Relaxed structures from a DFT study of gaseous RuEt(CO)2; name: dicarbonyl(ethyl)ruthenium

They can include metastable forms and fragments. An ion may have rearranged or come apart. Learned potentials proposed many of the starting structures.

The neutral form of RuEt(CO)2 (4 C, 5 H, 2 O and 1 Ru atoms, doublet), relaxed in ωB97X-D3(BJ):
12
pbc="F F F"
Ru -0.163 0.544 0.466
C -0.424 -1.157 -1.125
C 0.946 -0.862 -0.609
H -0.818 -2.141 -0.873
H -1.272 -0.468 -0.648
H -0.582 -0.945 -2.182
H 1.399 -1.663 -0.029
H 1.638 -0.466 -1.349
C 1.193 1.369 1.447
O 2.035 1.865 2.039
C -1.562 1.637 1.209
O -2.389 2.288 1.653

The cation of RuEt(CO)2 (4 C, 5 H, 2 O and 1 Ru atoms, charge +1, singlet), relaxed in ωB97X-D3(BJ):
12
pbc="F F F"
Ru 0.348 1.055 -0.107
C -0.508 -0.76 -1.349
C 0.413 -0.944 -0.174
H -1.515 -1.144 -1.197
H -0.72 0.365 -1.566
H -0.101 -1.085 -2.306
H 0.025 -1.518 0.661
H 1.433 -1.25 -0.422
C 1.479 1.486 1.358
O 2.143 1.674 2.249
C -1.065 1.075 1.064
O -1.932 1.046 1.789

The anion of RuEt(CO)2 (4 C, 5 H, 2 O and 1 Ru atoms, charge -1, singlet), relaxed in ωB97X-D3(BJ):
12
pbc="F F F"
Ru -0.106 0.674 0.301
C -0.252 -1.62 -0.277
C 0.807 -0.784 -0.947
H 0.129 -2.423 0.358
H -0.918 -1.035 0.486
H -1.015 -2.02 -0.95
H 1.827 -1.083 -0.703
H 0.672 -0.677 -2.023
C 0.74 2.247 0.042
O 1.277 3.271 -0.117
C -1.221 1.481 1.525
O -1.941 1.969 2.305
